Relaxed structures from a DFT study of interstitial H in amorphous Ga-Zn oxide (Ga:Zn = 5:1)

They can include metastable forms and reference structures, such as a clean host or a free molecule. Learned potentials proposed many of the starting structures, and made any amorphous part.

A periodic cell (Ga60HO102Zn12, charge -1), relaxed in HSE06:
175
Lattice="12.803 0 0 0 12.803 0 0 0 12.803" pbc="T T T"
O 7.664 9.305 0.039
O 0.306 2.12 0.117
O 2.405 8.243 0.121
Zn 11.812 10.641 0.079
Ga 9.523 3.16 0.287
Ga 2.409 10.022 0.274
O 10.064 1.435 0.437
Ga 3.922 7.298 0.386
O 5.334 0.204 0.611
Ga 2.141 1.978 0.631
O 7.595 6.334 0.598
O 9.021 11.767 0.61
O 10.978 4.272 0.765
O 12.611 7.298 0.85
O 10.465 9.289 0.839
Ga 7.141 12.458 0.953
O 5.539 4.297 1.123
Ga 7.002 7.964 1.139
Ga 5.877 2.08 1.169
O 11.923 12.237 1.278
O 3.857 10.537 1.436
Zn 1.138 5.977 1.531
O 1.059 10.484 1.481
O 8.31 3.598 1.612
O 5.218 8.049 1.628
Ga 8.736 10.133 1.651
Ga 3.966 12.379 1.68
Ga 7.11 5.015 1.76
O 3.075 6.158 1.832
Ga 10.175 12.691 1.79
O 2.279 0.32 1.874
O 7.356 1.257 2.011
Ga 11.415 8.102 1.955
O 1.941 3.201 2.056
O 4.41 2.233 2.198
Zn 3.749 4.137 2.193
O 7.034 11.146 2.26
Ga 0.695 12.29 2.324
Ga 10.967 5.018 2.47
O 8.125 8.581 2.53
O 10.308 6.775 2.724
Ga 4.454 9.284 2.805
O 12.729 5.269 2.889
O 9.861 11.046 2.864
Ga 8.674 2.345 2.994
Ga 1.219 9.544 3.108
O 9.952 0.988 3.232
O 0.018 1.064 3.243
O 7.416 5.821 3.323
O 2.778 8.629 3.363
O 12.496 8.597 3.375
O 4.715 12.585 3.354
O 10.162 3.797 3.514
Ga 1.27 2.413 3.574
Ga 3.423 6.632 3.627
Ga 8.994 7.562 3.82
Ga 4.395 1.497 3.874
O 4.351 4.978 3.867
O 1.032 11.248 3.899
Ga 6.26 11.61 3.891
O 4.923 7.635 4.221
O 5.189 10.121 4.307
Ga 11.34 0.851 4.504
O 2.815 2.129 4.577
Ga 6.355 6.514 4.593
Ga 9.776 10.618 4.616
Ga 0.362 5.167 4.657
O 1.958 6.126 4.711
O 8.229 2.685 4.761
O 5.471 2.53 4.939
O 10.157 8.802 4.85
O 0.51 3.379 4.997
O 6.649 0.08 5.158
O 7.851 7.432 5.236
Zn 11.973 8.011 5.239
O 8.008 10.681 5.244
Ga 9.81 3.549 5.297
O 10.761 11.958 5.415
Ga 1.362 12.173 5.429
Ga 4.745 4.168 5.469
O 0.001 0.582 5.745
O 12.014 6.076 5.736
O 10.939 2.181 5.757
Ga 4.547 9.027 5.764
O 2.985 12.788 5.838
Ga 7.005 1.835 5.855
O 5.8 5.569 6.073
O 0.936 8.416 6.182
Ga 2.093 6.964 6.332
Zn 7.807 9.008 6.254
Ga 3.04 1.958 6.485
O 9.67 4.826 6.544
O 3.804 7.499 6.549
Ga 12.667 2.401 6.582
O 3.344 10.203 6.646
Ga 7.388 11.889 6.609
O 3.537 3.776 6.772
O 0.636 11.209 6.866
O 5.966 8.661 7.031
Ga 11.765 12.092 6.98
O 8.121 0.694 7.113
Ga 1.658 9.742 7.227
Ga 3.977 12.06 7.195
O 6.697 3.08 7.26
O 5.685 11.393 7.336
O 4.478 1.164 7.425
Ga 11.314 5.357 7.413
O 1.484 1.802 7.462
Ga 5.467 6.784 7.487
Zn 8.084 4.473 7.72
O 12.301 3.793 7.776
O 1.783 6.091 7.875
O 7.939 10.469 7.888
O 7.188 6.171 8.199
O 12.047 0.647 8.293
O 10.885 11.058 8.347
Ga 5.513 2.3 8.448
O 11.979 6.986 8.356
Zn 3.263 4.741 8.488
Ga 6.141 10.017 8.531
O 9.487 8.283 8.551
O 2.852 12.013 8.74
Ga 1.248 0.408 8.804
Ga 8.449 1.321 8.812
O 9.111 3.001 8.791
Ga 0.882 7.237 8.944
Ga 9.435 10.105 8.903
O 4.437 6.356 8.954
O 1.402 9.096 8.961
O 10.209 5.403 9.099
Ga 7.94 7.434 9.213
Zn 0.432 3.253 9.421
O 6.727 1.34 9.5
O 4.425 3.248 9.547
Ga 10.608 7.124 9.639
O 6.611 8.587 9.633
Ga 11.336 12.361 9.679
O 0.393 11.852 9.819
O 9.494 0.235 9.866
O 2.022 4.24 9.943
Ga 10.112 3.834 10.05
O 1.519 1.665 10.109
O 5.375 10.763 10.112
Ga 1.201 10.343 10.344
Ga 3.871 11.79 10.306
Ga 3.157 2.336 10.572
Ga 5.059 6.587 10.629
O 4.313 0.703 10.714
O 1.113 6.894 10.732
O 9.144 10.317 10.701
O 11.754 3.422 10.781
O 8.792 7.074 10.795
O 6.162 5.174 11.054
O 11.231 7.905 11.137
Ga 6.085 0.955 11.183
Ga 2.061 5.358 11.339
Zn 6.283 9.482 11.385
O 2.695 10.838 11.389
O 9.02 3.94 11.539
Ga 9.111 12.046 11.455
O 11.107 12.099 11.542
Zn 7.959 5.559 11.644
O 5.182 7.935 11.85
O 0.338 9.686 11.815
O 3.746 5.852 11.882
Zn 9.472 8.684 11.862
O 7.335 12.584 11.852
Ga 0.097 7.848 11.952
Ga 5.085 4.069 12.061
O 6.184 2.49 12.198
O 3.412 3.221 12.202
H 2.64 0.92 12.394
Zn 11.829 0.823 12.537
Ga 12.411 3.747 12.5
O 0.922 4.962 12.677

A periodic cell (Ga60HO102Zn12, charge -1), relaxed in r2SCAN:
175
Lattice="12.803 0 0 0 12.803 0 0 0 12.803" pbc="T T T"
Zn 11.33 1.002 0.008
Zn 11.93 10.706 0.141
Ga 9.737 2.937 0.159
Ga 2.35 9.967 0.265
Ga 3.871 7.216 0.38
O 7.599 6.277 0.527
O 5.329 0.164 0.589
O 11.128 4.203 0.735
O 9.059 11.812 0.738
Ga 6.781 7.911 0.804
O 10.415 9.29 0.834
Ga 2.404 2.122 0.931
O 12.629 7.319 0.893
O 5.494 4.117 1.047
Ga 7.165 12.48 0.989
O 2.243 0.24 1.089
Ga 5.712 2.04 1.185
O 11.899 12.318 1.348
O 8.455 3.525 1.445
O 0.95 10.428 1.389
O 3.796 10.482 1.42
Ga 7.125 4.829 1.519
Zn 1.082 5.902 1.528
O 5.098 7.972 1.635
Ga 8.603 10.014 1.649
Ga 3.93 12.323 1.602
O 3.019 6.104 1.814
O 7.234 1.294 2.033
Ga 11.337 8.077 1.962
Ga 10.221 12.268 2.132
O 4.13 2.164 2.167
O 1.814 3.342 2.184
Zn 3.78 4.191 2.245
O 7.906 8.419 2.318
O 7.028 11.139 2.271
Ga 10.989 4.936 2.428
Ga 0.781 12.612 2.372
O 10.202 6.671 2.597
Ga 4.369 9.239 2.821
Ga 8.62 2.326 2.925
O 12.688 5.369 2.941
O 9.821 10.705 3.013
O 12.554 1.347 3.073
Ga 1.039 9.591 3.077
O 9.829 0.889 3.192
O 7.259 5.597 3.166
Ga 8.53 7.015 3.315
O 2.62 8.618 3.271
O 4.643 12.597 3.28
O 12.303 8.644 3.441
O 10.135 3.746 3.478
O 2.107 0.75 3.633
Ga 3.306 6.7 3.59
Ga 1.242 2.454 3.743
O 4.45 5.082 3.848
O 0.902 11.31 3.821
Ga 6.172 11.644 3.861
Ga 3.988 1.39 4.014
O 4.806 7.667 4.214
O 5.141 10.137 4.268
Ga 11.299 0.978 4.455
Ga 6.111 6.328 4.471
O 8.152 2.701 4.693
Ga 0.32 5.249 4.707
O 1.986 6.11 4.782
Ga 9.803 10.613 4.847
O 5.374 2.413 4.921
O 2.926 2.775 4.891
O 7.741 7.258 4.945
O 0.369 3.46 5.061
O 6.629 0.034 5.152
Ga 1.497 12.454 5.186
Ga 9.723 3.561 5.267
O 7.999 10.617 5.332
Ga 4.562 4.051 5.437
Zn 11.872 8.123 5.418
O 10.8 12.076 5.372
O 10.171 8.999 5.601
O 0.045 0.758 5.666
Ga 6.945 1.819 5.807
O 10.823 2.191 5.788
O 11.986 6.172 5.772
Ga 4.646 9.102 5.798
O 3.119 0.234 5.878
Zn 8.12 8.753 6.033
O 5.684 5.508 6.059
O 0.955 8.52 6.153
Ga 2.135 7.097 6.33
O 9.617 4.87 6.486
Ga 12.562 2.443 6.609
O 3.843 7.62 6.639
O 3.378 10.313 6.584
Ga 7.394 11.861 6.619
Ga 3.049 2.103 6.714
O 0.78 11.444 6.762
O 6.143 8.655 6.948
Ga 11.845 12.159 6.918
O 8.1 0.712 7.062
O 3.79 3.804 7.125
Ga 1.673 9.9 7.146
Ga 3.988 12.133 7.239
O 6.714 3.067 7.275
O 5.661 11.398 7.317
Ga 11.247 5.422 7.377
Ga 5.518 6.789 7.437
O 1.435 1.952 7.615
Zn 8.09 4.46 7.701
O 4.37 1.233 7.768
O 12.231 3.861 7.774
O 1.76 6.185 7.857
O 7.219 6.175 8.145
O 7.929 10.688 8.088
O 12.059 0.707 8.27
O 11.927 7.057 8.344
O 10.951 11.111 8.305
Ga 5.554 2.411 8.542
Zn 3.237 4.995 8.504
O 9.459 8.314 8.536
Ga 6.199 10.014 8.477
O 9.149 2.973 8.736
O 2.795 12 8.743
Ga 1.212 0.414 8.814
Ga 8.443 1.298 8.77
Ga 0.825 7.354 8.891
O 1.366 9.187 8.879
Ga 9.49 10.148 8.852
O 10.153 5.425 9.044
O 4.517 6.416 8.987
Ga 7.922 7.46 9.182
Zn 0.552 3.312 9.276
O 6.74 1.315 9.524
Ga 10.568 7.132 9.643
O 6.541 8.554 9.617
Ga 11.315 12.419 9.688
O 9.483 0.223 9.856
O 2.15 4.195 9.929
O 0.351 11.9 9.86
O 4.629 3.226 9.964
Ga 10.197 3.815 9.954
O 5.366 10.764 10.078
O 1.508 1.601 10.248
Ga 1.149 10.358 10.314
Ga 3.828 11.724 10.296
Ga 3.186 2.224 10.591
O 11.893 3.486 10.647
Ga 5.209 6.554 10.652
O 1.104 6.908 10.666
O 9.286 10.288 10.698
O 4.266 0.604 10.828
O 8.768 7.108 10.776
O 6.296 5.13 11.048
Ga 6.092 0.834 11.182
O 11.221 7.751 11.204
Ga 2.085 5.427 11.254
Zn 6.296 9.563 11.313
O 2.655 10.778 11.371
O 9.189 3.927 11.5
Ga 9.147 11.988 11.461
Zn 8.12 5.499 11.602
O 11.087 12.214 11.618
H 0.782 1.725 11.748
O 0.244 9.661 11.733
Ga 5.157 3.874 11.816
O 3.811 5.762 11.838
Zn 9.532 8.682 11.866
O 7.372 12.486 11.877
Ga 0.107 7.825 11.968
O 5.378 7.841 11.97
O 6.217 2.363 12.205
O 3.363 2.896 12.331
Ga 12.479 3.753 12.377
O 1.01 4.937 12.628
O 0.456 2.012 12.658
O 2.398 8.183 12.768
O 7.617 9.362 12.753

A periodic cell (Ga60HO102Zn12, charge -1), relaxed in HSE06:
175
Lattice="12.803 0 0 0 12.803 0 0 0 12.803" pbc="T T T"
Zn 11.345 1.001 0.003
Zn 11.932 10.708 0.146
Ga 9.73 2.948 0.163
Ga 2.36 9.969 0.269
Ga 3.868 7.221 0.378
O 7.577 6.269 0.529
O 5.335 0.155 0.606
O 11.126 4.202 0.742
O 9.06 11.81 0.741
Ga 6.78 7.911 0.804
O 10.412 9.29 0.841
Ga 2.424 2.118 0.944
O 12.62 7.324 0.882
O 5.5 4.095 1.05
Ga 7.171 12.476 0.993
O 2.246 0.245 1.106
Ga 5.719 2.027 1.191
O 0.949 10.418 1.375
O 3.79 10.49 1.431
O 11.899 12.32 1.357
O 8.447 3.519 1.453
Ga 7.12 4.822 1.522
Zn 1.079 5.912 1.517
O 5.095 7.991 1.617
Ga 8.605 10.014 1.649
Ga 3.933 12.325 1.616
O 3.021 6.111 1.819
O 7.243 1.29 2.029
Ga 11.336 8.077 1.959
Ga 10.22 12.266 2.133
O 4.139 2.153 2.171
O 1.833 3.333 2.19
Zn 3.789 4.191 2.251
O 7.913 8.415 2.306
O 7.034 11.143 2.278
Ga 10.992 4.939 2.43
Ga 0.78 12.623 2.378
O 10.201 6.672 2.594
Ga 4.363 9.233 2.823
Ga 8.626 2.32 2.927
O 12.689 5.369 2.941
O 9.813 10.713 3.018
O 12.568 1.344 3.084
Ga 1.041 9.597 3.064
O 9.849 0.898 3.182
O 7.247 5.603 3.159
Ga 8.524 7.008 3.299
O 2.618 8.624 3.27
O 4.641 12.597 3.291
O 12.309 8.649 3.428
O 10.125 3.761 3.479
O 2.113 0.752 3.639
Ga 3.308 6.697 3.59
Ga 1.255 2.452 3.746
O 0.918 11.316 3.806
O 4.441 5.075 3.861
Ga 6.166 11.644 3.861
Ga 3.991 1.39 4.021
O 4.807 7.662 4.193
O 5.141 10.131 4.269
Ga 11.308 0.979 4.457
Ga 6.11 6.334 4.471
O 8.162 2.688 4.694
Ga 0.327 5.253 4.704
O 1.983 6.125 4.781
O 5.376 2.408 4.931
O 2.934 2.764 4.898
O 7.744 7.257 4.927
Ga 9.813 10.621 4.851
O 6.643 0.027 5.147
O 0.389 3.466 5.054
Ga 1.497 12.456 5.183
Ga 9.727 3.557 5.263
Ga 4.574 4.048 5.445
Zn 11.878 8.119 5.41
O 8.019 10.621 5.354
O 10.811 12.082 5.374
O 10.185 9.008 5.593
O 0.051 0.761 5.669
Ga 6.95 1.815 5.808
O 10.842 2.202 5.776
O 11.99 6.165 5.771
Ga 4.649 9.114 5.807
O 3.115 0.227 5.884
Zn 8.134 8.749 6.011
O 5.685 5.516 6.055
O 0.959 8.523 6.162
Ga 2.142 7.111 6.326
O 9.626 4.854 6.49
Ga 12.58 2.453 6.597
O 3.854 7.62 6.619
O 3.378 10.311 6.601
Ga 7.394 11.863 6.623
Ga 3.051 2.101 6.717
O 0.773 11.437 6.745
O 6.143 8.659 6.946
Ga 11.85 12.163 6.921
O 8.09 0.714 7.068
O 3.788 3.802 7.121
Ga 1.669 9.905 7.148
Ga 3.983 12.133 7.243
O 6.71 3.059 7.279
O 5.658 11.4 7.314
Ga 11.253 5.414 7.376
Ga 5.524 6.796 7.436
O 1.438 1.947 7.613
Zn 8.09 4.459 7.702
O 4.369 1.23 7.766
O 12.245 3.862 7.764
O 1.768 6.215 7.856
O 7.221 6.182 8.142
O 7.925 10.708 8.102
O 12.065 0.699 8.274
O 11.925 7.051 8.347
O 10.944 11.118 8.304
Ga 5.554 2.398 8.543
Zn 3.227 5 8.494
O 9.457 8.324 8.542
Ga 6.202 10.025 8.476
O 2.794 12.01 8.748
Ga 1.21 0.421 8.82
Ga 8.442 1.299 8.773
O 9.138 2.974 8.757
Ga 0.818 7.364 8.889
O 1.356 9.195 8.878
Ga 9.485 10.157 8.854
O 10.163 5.42 9.043
O 4.526 6.412 8.982
Ga 7.918 7.469 9.175
Zn 0.551 3.316 9.283
O 6.74 1.311 9.527
Ga 10.558 7.13 9.633
O 6.55 8.57 9.601
Ga 11.315 12.416 9.686
O 9.486 0.227 9.857
O 2.14 4.219 9.924
O 0.35 11.9 9.856
O 4.625 3.198 9.97
Ga 10.189 3.821 9.965
O 5.349 10.752 10.074
O 1.517 1.607 10.248
Ga 1.138 10.358 10.318
Ga 3.82 11.711 10.296
Ga 3.199 2.191 10.603
O 11.885 3.491 10.651
Ga 5.179 6.525 10.66
O 1.086 6.921 10.665
O 9.294 10.298 10.697
O 4.275 0.581 10.839
O 8.754 7.103 10.762
O 6.269 5.111 11.059
Ga 6.1 0.824 11.181
Ga 2.065 5.439 11.25
O 11.196 7.737 11.201
Zn 6.278 9.536 11.306
O 2.641 10.777 11.371
O 9.186 3.939 11.508
Ga 9.15 11.992 11.458
Zn 8.098 5.504 11.597
O 11.083 12.22 11.614
H 0.784 1.742 11.748
O 0.214 9.656 11.714
Ga 5.157 3.841 11.819
O 3.784 5.774 11.84
Zn 9.519 8.685 11.859
O 7.38 12.49 11.884
Ga 0.074 7.828 11.956
O 5.376 7.822 11.959
O 6.216 2.343 12.21
O 3.373 2.88 12.333
Ga 12.47 3.755 12.379
O 0.999 4.937 12.622
O 0.456 2.021 12.652
O 2.408 8.195 12.767
O 7.612 9.356 12.751

A periodic cell (Ga60O102Zn12), relaxed in r2SCAN:
174
Lattice="12.803 0 0 0 12.803 0 0 0 12.803" pbc="T T T"
O 0.533 2.064 0.134
Ga 9.489 3.888 0.281
Ga 2.451 9.917 0.285
Ga 3.907 7.182 0.419
Zn 12.073 10.431 0.434
O 7.612 6.256 0.52
O 5.37 0.153 0.596
O 9.149 11.851 0.682
Ga 6.841 7.934 0.82
Ga 2.309 2.132 0.926
O 11.157 4.141 0.865
O 12.657 7.304 0.927
O 10.468 9.244 0.89
Ga 7.218 12.497 0.974
O 2.262 0.21 1.121
O 5.387 4.173 1.054
Ga 5.701 2.025 1.199
O 12.065 12.224 1.319
O 1.025 10.254 1.413
O 3.865 10.468 1.433
O 8.298 3.64 1.56
Ga 6.922 4.949 1.593
Zn 1.128 5.905 1.556
Ga 3.964 12.322 1.614
O 5.161 7.951 1.655
Ga 8.665 10.047 1.663
O 3.046 6.117 1.854
O 7.281 1.321 2.005
Ga 11.38 8.024 2.032
Ga 10.348 12.317 2.028
O 4.162 2.14 2.207
O 1.866 3.366 2.255
Zn 3.751 4.155 2.319
O 7.986 8.431 2.321
O 7.108 11.162 2.26
Ga 0.853 12.645 2.452
Ga 11.076 4.932 2.618
O 10.229 6.632 2.646
Ga 4.427 9.224 2.844
Ga 8.613 2.305 2.964
O 12.767 5.375 3.017
O 9.899 10.78 2.966
O 9.914 0.944 3.072
O 12.594 1.348 3.085
Ga 1.103 9.547 3.144
O 7.247 5.676 3.206
O 2.688 8.601 3.322
O 4.682 12.583 3.287
Ga 8.565 7.048 3.373
O 10.115 3.729 3.516
O 12.348 8.617 3.491
Ga 3.359 6.691 3.63
O 2.141 0.76 3.667
Ga 1.282 2.467 3.799
O 0.982 11.291 3.832
O 4.483 5.079 3.879
Ga 6.225 11.642 3.856
Ga 4.029 1.378 4.036
O 4.854 7.676 4.25
O 5.208 10.134 4.273
Ga 11.327 0.984 4.439
Ga 6.157 6.372 4.558
O 8.163 2.675 4.723
Ga 0.399 5.24 4.798
O 2.043 6.111 4.835
Ga 9.837 10.628 4.798
O 2.954 2.784 4.913
O 5.392 2.418 4.953
O 7.8 7.276 5.008
O 6.663 0.042 5.14
O 0.378 3.448 5.121
Ga 1.545 12.445 5.216
Ga 9.723 3.529 5.323
O 8.034 10.638 5.296
O 10.815 12.094 5.334
Ga 4.586 4.06 5.469
Zn 11.899 8.124 5.475
O 10.199 9.014 5.56
O 0.068 0.738 5.651
Ga 6.94 1.817 5.847
O 10.84 2.166 5.796
O 12.006 6.154 5.808
Ga 4.686 9.125 5.814
O 3.175 0.23 5.871
O 5.703 5.517 6.108
Zn 8.16 8.802 6.069
O 0.984 8.543 6.174
Ga 2.172 7.129 6.363
O 9.63 4.852 6.524
O 3.408 10.327 6.588
Ga 7.428 11.867 6.602
Ga 3.076 2.101 6.722
Ga 12.565 2.397 6.669
O 3.874 7.651 6.666
O 0.821 11.464 6.795
Ga 11.869 12.165 6.871
O 6.176 8.667 6.963
O 8.088 0.73 7.07
O 3.827 3.793 7.165
Ga 1.713 9.915 7.183
O 6.716 3.078 7.312
O 5.698 11.412 7.316
Ga 4.025 12.143 7.252
Ga 11.272 5.406 7.411
Ga 5.507 6.808 7.476
O 1.458 1.917 7.581
Zn 8.071 4.481 7.721
O 4.388 1.227 7.779
O 12.193 3.805 7.868
O 1.756 6.19 7.86
O 7.962 10.675 8.061
O 12.073 0.737 8.216
O 7.211 6.192 8.194
O 10.979 11.134 8.257
O 11.935 7.073 8.361
Zn 3.192 4.962 8.534
O 9.497 8.354 8.528
Ga 6.216 10.052 8.489
Ga 5.514 2.453 8.566
O 2.824 11.974 8.748
Ga 1.251 0.379 8.775
Ga 8.388 1.315 8.781
O 9.123 2.981 8.777
Ga 0.837 7.361 8.905
O 1.377 9.194 8.905
Ga 9.527 10.194 8.857
O 4.465 6.422 8.992
O 10.184 5.43 9.069
Ga 7.93 7.54 9.133
Zn 0.514 3.211 9.372
O 6.704 1.359 9.557
O 6.542 8.596 9.615
Ga 11.303 12.479 9.606
Ga 10.572 7.149 9.652
O 9.435 0.177 9.773
Ga 10.239 3.806 9.922
O 0.346 11.908 9.853
O 4.549 3.215 9.986
O 2.071 4.206 9.953
O 5.381 10.788 10.11
O 1.489 1.571 10.193
Ga 1.111 10.355 10.345
Ga 3.821 11.71 10.323
Ga 3.136 2.173 10.631
Ga 5.126 6.553 10.656
O 1.093 6.914 10.679
O 8.751 7.186 10.744
O 9.402 10.34 10.714
O 11.807 3.344 10.785
O 4.245 0.587 10.878
O 6.189 5.1 11.017
Ga 6.074 0.856 11.214
Ga 2.041 5.423 11.281
O 11.184 7.647 11.277
Zn 6.294 9.55 11.327
O 9.089 4.072 11.407
O 2.624 10.78 11.4
Zn 7.921 5.657 11.453
Ga 9.201 12.051 11.453
O 11.118 12.44 11.512
O 0.166 9.625 11.717
Ga 5.049 3.871 11.841
O 3.774 5.743 11.86
Zn 9.567 8.723 11.868
O 7.424 12.561 11.88
Ga 0.084 7.787 11.981
O 5.405 7.814 11.98
O 6.18 2.4 12.236
Zn 12.428 0.56 12.412
O 3.329 2.89 12.353
Ga 12.544 3.633 12.455
O 0.945 4.957 12.653
O 2.46 8.151 12.745
O 7.666 9.375 12.752
